Relaxed surfaces of Ta5Re3 (P4/mmm)

Miller indices refer to the conventional cell with roughly a = 3.2 Å, c = 13.1 Å. A slab's termination, or an adsorbate's site, needn't be the most stable one. Unless it was free, the lattice is the bulk crystal's, which may come from another functional.

A (104) slab (15 Re and 25 Ta atoms), relaxed in r2SCAN+rVV10:
40
Lattice="3.1877 0 0 0 18.1909 0 0 0 24.1171" pbc="T T F"
Ta 0 2.217 7.469
Ta 1.594 4.685 7.544
Ta 1.594 9.079 7.472
Re 1.594 0.056 7.642
Ta 0 11.542 7.58
Ta 0 15.977 7.56
Re 0 6.916 7.652
Re 1.594 13.753 7.684
Ta 0 0.035 9.75
Ta 1.594 2.405 9.799
Re 0 4.629 9.762
Ta 1.594 6.887 9.755
Ta 0 9.265 9.815
Re 1.594 11.472 9.787
Ta 0 13.735 9.797
Re 1.594 15.998 9.804
Ta 1.594 4.626 12.009
Ta 0 15.972 12.018
Ta 1.594 0.159 12.108
Re 0 2.392 12.059
Ta 0 7.004 12.099
Re 1.594 9.235 12.053
Ta 0 11.488 12.059
Re 1.594 13.741 12.064
Ta 1.594 2.38 14.318
Re 1.594 6.978 14.313
Ta 0 9.24 14.32
Re 1.594 11.504 14.331
Ta 0 13.711 14.302
Re 0 0.156 14.355
Ta 0 4.75 14.367
Ta 1.594 16.089 14.362
Re 1.594 9.223 16.433
Re 1.594 4.729 16.475
Ta 0 11.434 16.538
Re 0 16.059 16.465
Ta 1.594 0.1 16.573
Ta 0 2.568 16.648
Ta 0 6.998 16.557
Ta 1.594 13.897 16.645

A (110) slab (15 Re and 25 Ta atoms), relaxed in r2SCAN+rVV10:
40
Lattice="4.508 0 0 0 12.9742 0 0 0 23.9161" pbc="T T F"
Ta 0 0 7.468
Ta 0 3.092 7.471
Ta 2.254 4.97 7.464
Ta 2.254 8.004 7.464
Ta 0 9.882 7.471
Re 2.254 1.612 7.579
Re 0 6.487 7.563
Re 2.254 11.362 7.579
Ta 2.254 0 9.705
Re 0 1.6 9.709
Ta 2.254 3.166 9.693
Ta 0 4.904 9.691
Re 2.254 6.487 9.695
Ta 0 8.07 9.691
Ta 2.254 9.808 9.693
Re 0 11.374 9.709
Ta 0 0 11.958
Re 2.254 1.599 11.958
Ta 0 3.168 11.958
Ta 2.254 4.912 11.958
Re 0 6.487 11.958
Ta 2.254 8.062 11.958
Ta 0 9.806 11.958
Re 2.254 11.375 11.958
Ta 2.254 0 14.211
Re 0 1.6 14.207
Ta 2.254 3.166 14.223
Ta 0 4.904 14.225
Re 2.254 6.487 14.221
Ta 0 8.07 14.225
Ta 2.254 9.808 14.223
Re 0 11.374 14.207
Re 2.254 1.612 16.337
Re 2.254 11.362 16.337
Ta 0 0 16.448
Ta 0 3.092 16.445
Re 0 6.487 16.353
Ta 0 9.882 16.445
Ta 2.254 4.97 16.452
Ta 2.254 8.004 16.452

A (214) slab (24 Re and 40 Ta atoms), relaxed in r2SCAN+rVV10:
64
Lattice="7.1278 0 0 2.8511 14.172 0 0 0 24.1062" pbc="T T F"
Ta 4.198 0.512 7.648
Ta 1.363 3.888 7.621
Ta 3.471 5.995 7.564
Ta 7.748 9.246 7.611
Ta 2.774 11.343 7.559
Re 6.387 2.263 7.716
Re 5.654 7.575 7.688
Re 4.937 12.926 7.675
Ta 7.836 6.465 8.735
Ta 4.981 9.936 8.749
Ta 7.125 11.828 8.723
Ta 1.407 1.099 8.766
Re 3.524 2.87 8.823
Ta 5.683 4.588 8.756
Re 2.814 8.218 8.809
Re 9.227 13.528 8.809
Ta 5.715 1.732 10.105
Re 0.719 3.481 10.102
Ta 2.857 5.192 10.098
Ta 4.991 7.072 10.072
Re 7.125 8.813 10.091
Ta 2.142 10.54 10.096
Ta 4.283 12.413 10.072
Re 6.428 14.143 10.107
Re 0.72 0.548 11.398
Ta 2.852 2.297 11.386
Re 4.996 4.051 11.381
Ta 7.129 5.76 11.409
Ta 2.135 7.654 11.373
Re 4.282 9.388 11.393
Ta 6.419 11.111 11.414
Ta 8.554 12.998 11.373
Re 4.983 1.112 12.725
Ta 7.127 2.866 12.72
Re 2.131 4.615 12.708
Ta 4.276 6.337 12.734
Ta 6.411 8.224 12.692
Re 8.548 9.946 12.713
Ta 3.568 11.68 12.733
Ta 5.701 13.574 12.697
Re 2.133 1.682 14.005
Ta 4.264 3.431 14.001
Re 6.402 5.192 13.999
Ta 1.419 6.922 14.034
Ta 3.561 8.794 14.01
Re 5.705 10.521 14.015
Ta 7.839 12.262 14.034
Ta 2.845 14.142 14.008
Re 6.455 2.292 15.283
Ta 1.445 4.064 15.34
Re 3.603 5.807 15.297
Re 2.889 11.116 15.297
Ta 4.296 0.575 15.35
Ta 5.705 7.506 15.384
Ta 7.849 9.398 15.357
Ta 4.994 12.869 15.372
Re 3.592 2.899 16.39
Re 7.893 6.408 16.431
Re 7.176 11.759 16.418
Ta 1.488 1.274 16.485
Ta 5.781 4.651 16.458
Ta 2.928 7.991 16.547
Ta 5.082 10.088 16.495
Ta 9.359 13.339 16.542

A (221) slab (30 Re and 50 Ta atoms), relaxed in r2SCAN+rVV10 with the first 30 atoms held:
80
Lattice="4.508 0 0 2.254 26.046 0 0 0 25.9756" pbc="T T F"
Re 4.508 24.068 10.953
Ta 2.254 25.656 11.091
Re 2.254 1.198 11.229
Ta 4.508 2.754 11.365
Ta 2.254 4.506 11.517
Re 4.508 6.073 11.653
Ta 2.254 7.639 11.789
Ta 4.508 9.391 11.941
Re 2.254 10.947 12.076
Ta 4.508 12.535 12.214
Re 2.254 14.124 12.352
Ta 4.508 15.679 12.487
Ta 2.254 17.431 12.64
Re 4.508 18.998 12.776
Ta 2.254 20.565 12.912
Ta 4.508 22.317 13.064
Re 2.254 23.873 13.199
Ta 4.508 25.461 13.337
Re 4.508 1.003 13.475
Ta 2.254 2.559 13.61
Ta 4.508 4.311 13.762
Re 2.254 5.878 13.898
Ta 4.508 7.444 14.034
Ta 2.254 9.196 14.187
Re 4.508 10.752 14.322
Ta 2.254 12.34 14.46
Re 4.508 13.929 14.598
Ta 2.254 15.484 14.733
Ta 4.508 17.236 14.885
Re 2.254 18.803 15.021
Ta 4.508 9.986 7.572
Re 2.254 11.427 7.75
Ta 4.508 13.002 7.775
Re 2.254 14.585 7.993
Ta 4.508 16.056 8.012
Ta 2.254 17.894 8.165
Re 4.508 19.391 8.398
Ta 2.254 20.914 8.43
Ta 4.508 22.771 8.598
Re 2.254 24.233 8.829
Ta 4.508 25.842 8.856
Re 4.508 1.392 9.116
Ta 2.254 2.867 9.13
Ta 4.508 4.74 9.321
Re 2.254 6.231 9.511
Ta 4.508 7.787 9.546
Ta 2.254 9.546 9.595
Re 4.508 11.146 9.846
Ta 2.254 12.738 9.979
Re 4.508 14.342 10.117
Ta 2.254 15.901 10.241
Ta 4.508 17.628 10.388
Re 2.254 19.203 10.523
Ta 4.508 20.779 10.657
Ta 2.254 22.507 10.808
Ta 4.508 20.381 15.167
Ta 2.254 22.106 15.316
Re 4.508 23.664 15.44
Ta 2.254 25.252 15.581
Re 2.254 0.798 15.713
Ta 4.508 2.354 15.855
Ta 2.254 4.091 16.006
Re 4.508 5.671 16.14
Ta 2.254 7.303 16.39
Ta 4.508 9.059 16.432
Re 2.254 10.569 16.451
Ta 4.508 12.161 16.677
Re 2.254 13.785 16.719
Ta 4.508 15.241 16.95
Ta 2.254 17.101 17.111
Re 4.508 18.616 17.15
Ta 2.254 20.117 17.382
Ta 4.508 21.975 17.538
Re 2.254 23.455 17.56
Re 4.508 0.607 17.835
Ta 4.508 25.043 17.819
Ta 2.254 2.046 18.082
Ta 4.508 3.892 18.206
Re 2.254 5.371 18.245
Ta 4.508 6.853 18.386

A (321) slab (36 Re and 60 Ta atoms), relaxed in r2SCAN+rVV10 with the first 36 atoms held:
96
Lattice="11.4933 0 0 4.4205 13.0042 0 0 0 25.3762" pbc="T T F"
Ta 5.305 2.908 10.752
Re 7.515 11.143 10.87
Re 5.305 6.232 10.978
Re 3.094 1.32 11.087
Ta 5.305 9.555 11.205
Ta 3.094 4.633 11.312
Ta 5.305 12.704 11.419
Ta 3.094 7.77 11.526
Ta 12.377 2.848 11.634
Re 14.588 11.083 11.752
Re 12.377 6.172 11.86
Re 10.167 1.26 11.969
Ta 12.377 9.495 12.087
Ta 10.167 4.573 12.194
Ta 12.377 12.644 12.301
Ta 10.167 7.71 12.408
Ta 7.957 2.788 12.516
Re 10.167 11.023 12.634
Re 7.957 6.111 12.742
Re 5.747 1.2 12.851
Ta 7.957 9.435 12.969
Ta 5.747 4.512 13.076
Ta 7.957 12.584 13.183
Ta 5.747 7.65 13.29
Ta 3.536 2.728 13.398
Re 5.747 10.963 13.516
Re 3.536 6.051 13.624
Re 1.326 1.14 13.733
Ta 3.536 9.375 13.851
Ta 12.819 4.452 13.958
Ta 15.03 12.523 14.065
Ta 12.819 7.59 14.172
Ta 10.609 2.668 14.28
Re 12.819 10.903 14.398
Re 10.609 5.991 14.506
Re 8.399 1.08 14.615
Re 11.285 6.507 7.666
Re 9.108 1.618 7.768
Ta 9.291 4.944 7.861
Ta 11.41 9.877 7.86
Ta 7.052 0.001 7.998
Ta 9.276 7.982 8.028
Ta 7.079 3.055 8.138
Re 9.323 11.291 8.356
Re 7.096 6.384 8.456
Re 4.903 1.509 8.575
Ta 7.088 9.805 8.58
Ta 4.863 4.865 8.687
Ta 7.089 12.88 8.784
Ta 4.891 7.886 8.894
Ta 2.68 2.952 8.992
Re 4.918 11.227 9.213
Re 2.742 6.33 9.287
Re 0.523 1.444 9.406
Ta 14.193 9.705 9.423
Ta 11.944 4.757 9.495
Ta 14.191 12.806 9.581
Ta 11.948 7.887 9.741
Ta 9.733 2.952 9.859
Re 11.976 11.207 9.988
Re 9.72 6.288 10.133
Re 7.519 1.381 10.245
Ta 9.725 9.606 10.335
Ta 7.519 4.677 10.437
Ta 7.504 7.844 10.647
Ta 9.72 12.759 10.557
Ta 10.621 9.303 14.726
Ta 8.411 4.381 14.832
Ta 10.619 12.463 14.924
Ta 8.402 7.544 15.04
Ta 6.181 2.619 15.147
Re 8.4 10.842 15.238
Re 6.161 5.928 15.396
Re 3.944 1.02 15.495
Ta 6.174 9.263 15.637
Ta 3.939 4.34 15.783
Ta 6.154 12.418 15.91
Ta 3.935 7.438 15.967
Ta 1.732 2.518 16.063
Re 3.891 10.776 16.078
Re 13.184 5.877 16.173
Re 10.996 0.994 16.274
Ta 13.247 9.261 16.488
Ta 11.022 4.322 16.585
Ta 13.252 12.34 16.706
Ta 11.045 7.348 16.788
Ta 8.816 2.414 16.91
Re 11.032 10.706 16.906
Re 8.807 5.816 17.037
Re 6.595 0.93 17.11
Ta 8.844 9.177 17.342
Ta 6.659 4.245 17.35
Ta 6.725 7.266 17.518
Ta 8.881 12.218 17.486
Ta 4.47 2.313 17.635
Re 6.831 10.634 17.715

A (322) slab (36 Re and 60 Ta atoms), relaxed in r2SCAN+rVV10:
96
Lattice="11.4933 0 0 -2.6523 13.0941 0 0 0 25.3883" pbc="T T F"
Ta 8.911 3.252 7.634
Ta -0.45 5.199 7.805
Re 4.167 11.655 7.861
Ta 8.872 0.168 7.994
Re 1.85 6.634 8.081
Ta 3.927 8.311 8.189
Re 11.031 1.904 8.259
Ta 6.176 10.222 8.33
Ta 1.731 3.42 8.351
Ta 3.968 5.277 8.556
Re 8.362 11.803 8.669
Ta 1.759 0.352 8.771
Re 6.105 6.912 8.853
Ta 8.393 8.426 8.995
Re 3.926 2.042 9.073
Ta 6.167 3.558 9.183
Ta -0.921 10.38 9.166
Ta 8.369 5.408 9.33
Ta 6.15 0.491 9.535
Re 1.241 11.923 9.47
Re -0.91 7.007 9.635
Ta 1.321 8.644 9.777
Re 8.368 2.112 9.851
Ta 3.536 10.463 10.031
Ta 10.608 3.743 10.095
Ta 1.346 5.512 10.305
Re 5.752 12.046 10.324
Ta 10.619 0.595 10.536
Re 3.528 7.15 10.53
Re 1.334 2.24 10.748
Ta 5.739 8.76 10.727
Ta 7.963 10.539 10.932
Ta 3.549 3.838 10.961
Ta 5.751 5.631 11.148
Re -1.329 12.162 11.161
Ta 3.545 0.705 11.367
Re 7.971 7.265 11.367
Re 5.757 2.363 11.594
Ta -1.316 8.895 11.578
Ta 7.946 3.978 11.825
Ta 0.883 10.677 11.769
Ta 10.155 5.773 12.027
Re 3.102 12.294 12.02
Re 0.883 7.398 12.243
Ta 7.945 0.833 12.252
Re 10.156 2.483 12.47
Ta 3.085 9.009 12.465
Ta 0.884 4.092 12.711
Ta 5.305 10.793 12.677
Ta 3.104 5.876 12.923
Re 7.526 12.402 12.918
Ta 0.896 0.958 13.136
Re 5.306 7.487 13.145
Re 3.086 2.591 13.369
Ta 7.527 9.112 13.361
Ta 5.306 4.208 13.619
Ta -1.758 10.907 13.563
Ta 7.505 5.99 13.811
Re 0.432 12.522 13.794
Ta 5.296 1.086 14.021
Re 9.711 7.62 14.021
Re 7.518 2.723 14.227
Ta 0.437 9.254 14.24
Ta 2.64 11.047 14.427
Ta 9.719 4.346 14.456
Re 4.855 12.645 14.64
Ta 0.449 6.125 14.662
Ta 9.715 1.195 14.852
Re 2.661 7.735 14.858
Re 0.437 2.839 15.064
Ta 4.843 9.373 15.084
Ta 7.074 11.142 15.293
Ta 2.653 4.422 15.357
Re -2.179 12.773 15.537
Ta 4.868 6.241 15.611
Re 7.099 7.878 15.754
Ta 2.691 1.3 15.853
Re 4.947 2.962 15.918
Ta 9.312 9.477 16.058
Ta 7.11 4.504 16.222
Ta 0.022 11.327 16.206
Re 2.263 12.843 16.315
Ta 9.289 6.459 16.393
Re 0.084 7.973 16.535
Ta 7.082 1.439 16.617
Re 9.32 3.082 16.72
Ta 2.221 9.608 16.832
Ta 4.458 11.465 17.037
Ta 0.012 4.663 17.058
Re 6.651 12.981 17.129
Ta 2.261 6.574 17.199
Re 4.338 8.251 17.308
Ta -0.031 1.623 17.395
Re 2.021 3.23 17.528
Ta 6.639 9.685 17.583
Ta 8.771 11.633 17.754

A (323) slab (36 Re and 60 Ta atoms), relaxed in r2SCAN+rVV10 with the first 36 atoms held:
96
Lattice="11.4933 0 0 1.7682 13.2425 0 0 0 25.1739" pbc="T T F"
Ta 3.536 1.062 10.681
Re 5.747 2.713 10.794
Ta 7.957 4.331 10.915
Ta 10.167 6.143 10.996
Re 12.377 7.772 11.114
Ta 3.094 9.401 11.232
Ta 5.305 11.213 11.313
Re 7.515 12.832 11.433
Ta 7.957 1.24 11.547
Re 10.167 2.89 11.661
Ta 0.884 4.508 11.781
Ta 3.094 6.32 11.862
Re 5.305 7.949 11.98
Ta 7.515 9.578 12.098
Ta 9.725 11.39 12.179
Re 11.935 13.009 12.299
Ta 0.884 1.417 12.413
Re 3.094 3.067 12.527
Ta 5.305 4.685 12.647
Ta 7.515 6.497 12.728
Re 9.725 8.126 12.846
Ta 11.935 9.756 12.964
Ta 2.652 11.567 13.045
Re 4.863 13.186 13.165
Ta 5.305 1.594 13.279
Re 7.515 3.244 13.393
Ta 9.725 4.863 13.513
Ta 11.935 6.674 13.594
Re 2.652 8.303 13.712
Ta 4.863 9.933 13.83
Ta 7.073 11.744 13.911
Re 7.515 0.12 14.032
Ta 9.725 1.771 14.145
Re 11.935 3.421 14.259
Ta 2.652 5.04 14.379
Ta 4.863 6.851 14.46
Ta 1.823 3.523 7.643
Ta 3.968 5.468 7.683
Re 6.254 6.929 7.862
Ta 8.352 8.567 7.887
Ta 10.578 10.558 8.004
Ta 1.746 0.458 8.193
Re 12.874 12.031 8.184
Re 3.937 2.198 8.338
Ta 6.141 3.715 8.345
Ta 8.37 5.587 8.429
Re 10.529 7.227 8.639
Ta 1.278 8.775 8.664
Ta 3.499 10.672 8.735
Ta 6.167 0.68 8.958
Re 5.666 12.288 8.952
Re 8.34 2.396 9.167
Ta 10.583 3.934 9.169
Ta 1.307 5.784 9.2
Re 3.514 7.406 9.391
Ta 5.756 9.045 9.449
Ta 7.939 10.895 9.518
Ta 10.564 0.899 9.735
Re 10.134 12.46 9.72
Re 1.294 2.532 9.932
Ta 3.531 4.166 10.066
Ta 5.755 5.948 10.149
Re 7.942 7.6 10.269
Ta 10.157 9.237 10.361
Ta 12.383 11.021 10.462
Re 3.075 12.659 10.594
Re 7.093 8.47 14.556
Ta 9.274 10.133 14.68
Ta 11.503 11.902 14.777
Re 0.451 0.282 14.869
Ta 2.647 1.935 15.002
Re 4.862 3.602 15.088
Ta 7.083 5.213 15.25
Ta 9.298 7.027 15.377
Re 11.53 8.659 15.427
Ta 2.234 10.262 15.624
Re 4.903 0.472 15.748
Ta 4.416 12.105 15.687
Ta 7.108 2.125 15.946
Re 9.346 3.801 15.914
Ta 11.523 5.343 16.108
Ta 2.225 7.284 16.161
Re 4.509 8.821 16.203
Ta 6.669 10.481 16.409
Re 9.337 0.632 16.492
Ta 8.887 12.368 16.49
Ta 11.498 2.333 16.705
Re 2.27 3.978 16.721
Ta 4.439 5.558 16.941
Ta 6.702 7.468 16.966
Re 8.781 9.127 16.951
Ta 11.106 10.578 17.134
Re 2.113 0.896 17.274
Ta 1.8 12.571 17.272
Ta 4.456 2.53 17.436
Re 6.472 4.17 17.497

A (221) slab (30 Re and 50 Ta atoms), relaxed in r2SCAN+rVV10 with the first 30 atoms held:
80
Lattice="4.508 0 0 2.254 26.046 0 0 0 25.9898" pbc="T T F"
Re 4.508 14.319 10.956
Ta 2.254 15.874 11.091
Ta 4.508 17.627 11.244
Re 2.254 19.193 11.38
Ta 4.508 20.76 11.516
Ta 2.254 22.512 11.668
Re 4.508 24.068 11.803
Ta 2.254 25.656 11.941
Re 2.254 1.198 12.079
Ta 4.508 2.754 12.214
Ta 2.254 4.506 12.366
Re 4.508 6.073 12.503
Ta 2.254 7.639 12.639
Ta 4.508 9.391 12.791
Re 2.254 10.947 12.926
Ta 4.508 12.535 13.064
Re 2.254 14.124 13.202
Ta 4.508 15.679 13.337
Ta 2.254 17.431 13.489
Re 4.508 18.998 13.625
Ta 2.254 20.565 13.761
Ta 4.508 22.317 13.914
Re 2.254 23.873 14.049
Ta 4.508 25.461 14.187
Re 4.508 1.003 14.325
Ta 2.254 2.559 14.46
Ta 4.508 4.311 14.612
Re 2.254 5.878 14.748
Ta 4.508 7.444 14.884
Ta 2.254 9.196 15.036
Ta 4.508 0.136 7.633
Re 2.254 1.654 7.747
Ta 4.508 3.142 7.759
Ta 2.254 4.99 7.898
Re 4.508 6.475 8.128
Ta 2.254 7.996 8.153
Ta 4.508 9.851 8.324
Re 2.254 11.312 8.558
Ta 4.508 12.926 8.584
Re 2.254 14.527 8.842
Ta 4.508 16.009 8.869
Ta 2.254 17.876 9.028
Re 4.508 19.382 9.255
Ta 2.254 20.92 9.303
Ta 4.508 22.765 9.436
Re 2.254 24.27 9.608
Ta 4.508 25.812 9.634
Re 4.508 1.411 9.841
Ta 2.254 2.97 9.97
Ta 4.508 4.704 10.118
Re 2.254 6.281 10.251
Ta 4.508 7.857 10.385
Ta 2.254 9.583 10.534
Re 4.508 11.14 10.684
Ta 2.254 12.73 10.816
Re 4.508 10.748 15.166
Ta 2.254 12.341 15.311
Re 4.508 13.93 15.444
Ta 2.254 15.488 15.593
Ta 4.508 17.208 15.743
Re 2.254 18.786 15.874
Ta 4.508 20.358 15.997
Ta 2.254 22.089 16.143
Re 4.508 23.673 16.293
Re 2.254 0.837 16.446
Ta 2.254 25.253 16.44
Ta 4.508 2.304 16.658
Ta 2.254 4.194 16.835
Re 4.508 5.701 16.874
Ta 2.254 7.208 17.104
Ta 4.508 9.061 17.26
Re 2.254 10.543 17.288
Ta 4.508 12.135 17.541
Re 2.254 13.756 17.566
Ta 4.508 15.214 17.809
Ta 2.254 17.076 17.972
Re 4.508 18.588 17.993
Ta 2.254 20.091 18.224
Ta 4.508 21.884 18.298
Re 2.254 23.238 18.341

A (111) slab (15 Re and 25 Ta atoms), relaxed in r2SCAN+rVV10 with the first 16 atoms held:
40
Lattice="4.508 0 0 2.254 13.1685 0 0 0 25.7027" pbc="T T F"
Ta 4.508 2.338 10.751
Ta 2.254 4.07 11.052
Re 4.508 5.62 11.321
Ta 2.254 7.169 11.59
Ta 4.508 8.902 11.891
Re 2.254 10.44 12.159
Ta 4.508 12.011 12.432
Re 4.508 0.413 12.705
Ta 2.254 1.952 12.972
Ta 4.508 3.685 13.273
Re 2.254 5.234 13.542
Ta 4.508 6.783 13.811
Ta 2.254 8.516 14.112
Re 4.508 10.055 14.38
Ta 2.254 11.625 14.652
Re 2.254 0.027 14.925
Ta 4.507 9.853 7.587
Re 2.254 11.273 7.883
Ta 4.508 12.831 8.043
Re 4.508 1.223 8.398
Ta 2.254 2.678 8.536
Ta 4.508 4.5 8.878
Re 2.254 5.961 9.201
Ta 4.508 7.505 9.371
Ta 2.254 9.25 9.567
Re 4.508 10.822 9.952
Ta 2.254 12.391 10.219
Re 2.254 0.809 10.496
Ta 4.508 1.562 15.19
Ta 2.254 3.279 15.491
Re 4.508 4.84 15.756
Ta 2.254 6.445 16.148
Ta 4.508 8.186 16.335
Re 2.254 9.681 16.484
Ta 4.508 11.239 16.853
Re 2.254 12.845 17.023
Ta 2.254 1.076 17.395
Ta 4.508 2.903 17.667
Re 2.254 4.365 17.833
Ta 4.508 5.831 18.094

A (323) slab (36 Re and 60 Ta atoms), relaxed in r2SCAN+rVV10 with the first 36 atoms held:
96
Lattice="11.4933 0 0 1.7682 13.2425 0 0 0 25.2134" pbc="T T F"
Re 3.094 3.067 10.714
Ta 5.305 4.685 10.834
Ta 7.515 6.497 10.915
Re 9.725 8.126 11.033
Ta 11.935 9.756 11.151
Ta 2.652 11.567 11.232
Re 4.863 13.186 11.352
Ta 5.305 1.594 11.466
Re 7.515 3.244 11.58
Ta 9.725 4.863 11.7
Ta 11.935 6.674 11.781
Re 2.652 8.303 11.899
Ta 4.863 9.933 12.017
Ta 7.073 11.744 12.098
Re 7.515 0.12 12.218
Ta 9.725 1.771 12.332
Re 11.935 3.421 12.446
Ta 2.652 5.04 12.566
Ta 4.863 6.851 12.647
Re 7.073 8.481 12.765
Ta 9.283 10.11 12.883
Ta 11.493 11.921 12.964
Re 0.442 0.297 13.085
Ta 2.652 1.948 13.198
Re 4.863 3.598 13.312
Ta 7.073 5.217 13.432
Ta 9.283 7.028 13.513
Re 11.493 8.658 13.631
Ta 2.21 10.287 13.75
Ta 4.42 12.098 13.83
Re 4.863 0.474 13.951
Ta 7.073 2.125 14.065
Re 9.283 3.775 14.178
Ta 11.493 5.394 14.299
Ta 2.21 7.205 14.379
Re 4.42 8.835 14.498
Ta 1.356 5.842 7.63
Re 3.58 7.274 7.801
Ta 5.705 8.911 7.801
Ta 7.939 10.894 7.926
Re 10.196 12.375 8.106
Ta 10.558 0.832 8.165
Re 1.364 2.515 8.311
Ta 3.493 4.072 8.273
Ta 5.733 5.944 8.356
Re 7.905 7.573 8.561
Ta 10.121 9.12 8.577
Ta 12.333 11.025 8.658
Ta 3.512 1.04 8.873
Re 2.994 12.63 8.873
Re 5.687 2.73 9.093
Ta 7.932 4.247 9.133
Ta 10.139 6.142 9.141
Re 12.352 7.749 9.309
Ta 3.114 9.398 9.369
Ta 5.29 11.251 9.44
Re 7.495 12.799 9.641
Ta 7.913 1.243 9.668
Re 10.106 2.879 9.867
Ta 0.861 4.506 9.956
Ta 3.094 6.294 10.076
Re 5.297 7.952 10.186
Ta 7.504 9.593 10.284
Ta 9.726 11.369 10.384
Re 11.922 13.007 10.509
Ta 0.889 1.417 10.596
Ta 6.625 10.484 14.611
Ta 8.849 12.26 14.711
Re 9.3 0.64 14.795
Ta 11.494 2.296 14.92
Re 2.212 3.956 15.02
Ta 4.422 5.59 15.136
Ta 6.652 7.382 15.267
Re 8.893 9.029 15.348
Ta 11.08 10.632 15.535
Ta 1.773 12.46 15.609
Re 2.247 0.826 15.667
Ta 4.442 2.469 15.867
Re 6.639 4.175 15.893
Ta 8.868 5.731 16.065
Ta 11.074 7.636 16.085
Re 1.838 9.19 16.131
Ta 4.028 10.815 16.346
Re 6.689 1.005 16.405
Ta 6.231 12.713 16.407
Ta 8.863 2.719 16.634
Re 11.119 4.355 16.648
Ta 1.778 5.932 16.864
Ta 4.025 7.805 16.937
Re 6.15 9.421 16.91
Ta 8.42 10.909 17.061
Re 10.996 1.279 17.19
Ta 10.662 12.958 17.186
Ta 1.817 2.902 17.364
Re 3.947 4.606 17.415
Ta 6.145 6.036 17.596

A (322) slab (36 Re and 60 Ta atoms), relaxed in r2SCAN+rVV10 with the first 36 atoms held:
96
Lattice="11.4933 0 0 -2.6523 13.0941 0 0 0 25.2115" pbc="T T F"
Re 8.399 2.117 10.751
Ta 1.326 8.642 10.753
Ta 10.609 3.724 10.978
Ta 3.536 10.445 10.954
Ta 1.326 5.526 11.178
Re 5.747 12.052 11.181
Ta 10.609 0.597 11.404
Re 3.536 7.144 11.404
Re 1.326 2.236 11.627
Ta 5.747 8.762 11.629
Ta 7.957 10.564 11.83
Ta 3.536 3.843 11.854
Ta 5.747 5.646 12.054
Re -1.326 12.171 12.057
Ta 3.536 0.716 12.28
Re 7.957 7.263 12.28
Re 5.747 2.356 12.503
Ta -1.326 8.881 12.505
Ta 7.957 3.963 12.73
Ta 0.884 10.684 12.706
Ta 10.167 5.765 12.93
Re 3.094 12.291 12.933
Ta 7.957 0.836 13.156
Re 0.884 7.383 13.156
Re 10.167 2.475 13.379
Ta 3.094 9.001 13.381
Ta 0.884 4.082 13.606
Ta 5.305 10.803 13.582
Ta 3.094 5.884 13.806
Re 7.515 12.41 13.809
Ta 0.884 0.955 14.032
Re 5.305 7.502 14.032
Re 3.094 2.594 14.255
Ta 7.515 9.12 14.257
Ta 5.305 4.201 14.482
Ta -1.768 10.922 14.458
Ta 8.873 10.022 7.633
Ta 4.472 3.123 7.662
Ta 6.648 5.104 7.828
Re -0.391 11.453 7.896
Ta 4.423 0.041 8.009
Re 8.893 6.602 8.085
Ta -0.483 8.233 8.167
Re 6.59 1.769 8.27
Ta 8.796 3.297 8.381
Ta 1.761 10.099 8.36
Ta -0.476 5.19 8.566
Re 3.935 11.671 8.68
Ta 8.819 0.211 8.782
Re 1.693 6.786 8.879
Ta 3.954 8.318 9.031
Re 10.992 1.905 9.11
Ta 1.728 3.442 9.204
Ta 6.161 10.227 9.164
Ta 3.942 5.279 9.367
Re 8.365 11.779 9.445
Ta 1.729 0.38 9.57
Re 6.138 6.878 9.661
Re 3.947 1.994 9.879
Ta 8.379 8.53 9.859
Ta 6.183 3.62 10.108
Ta -0.883 10.317 10.103
Ta 8.409 5.395 10.315
Re 1.321 11.934 10.335
Ta 6.195 0.478 10.549
Re -0.893 7.033 10.549
Ta 7.522 5.994 14.681
Re 0.446 12.515 14.658
Ta 5.298 1.059 14.9
Re 9.731 7.61 14.887
Re 7.513 2.718 15.097
Ta 0.439 9.257 15.105
Ta 2.673 11.033 15.35
Ta 9.735 4.313 15.367
Re 4.929 12.66 15.545
Ta 0.452 6.117 15.614
Re 2.69 7.768 15.769
Ta 9.778 1.193 15.853
Re 0.518 2.861 15.928
Ta 4.904 9.355 16.05
Ta 2.688 4.377 16.225
Ta 7.1 11.248 16.185
Re -2.153 12.736 16.325
Ta 4.875 6.335 16.403
Ta 2.668 1.305 16.64
Re 7.128 7.852 16.551
Re 4.92 2.96 16.747
Ta 9.285 9.469 16.848
Ta 7.086 4.545 17.076
Ta 0.034 11.334 17.054
Re 2.138 12.892 17.12
Ta 9.332 6.45 17.228
Re -0.053 8.123 17.308
Ta 7.095 1.485 17.367
Re 9.122 3.129 17.537
Ta 2.19 9.55 17.574
